Relaxed crystal structures

Mn3Co4Al (P4/mmm), relaxed in r2SCAN:
{"group": "P4/mmm", "cell": {"a": 4.002, "c": 5.688}, "sites": [["Al", "1a", 0, 0, 0], ["Mn", "1c", 0.5, 0.5, 0], ["Mn", "1b", 0, 0, 0.5], ["Mn", "1d", 0.5, 0.5, 0.5], ["Co", "4i", 0, 0.5, 0.2555]]}
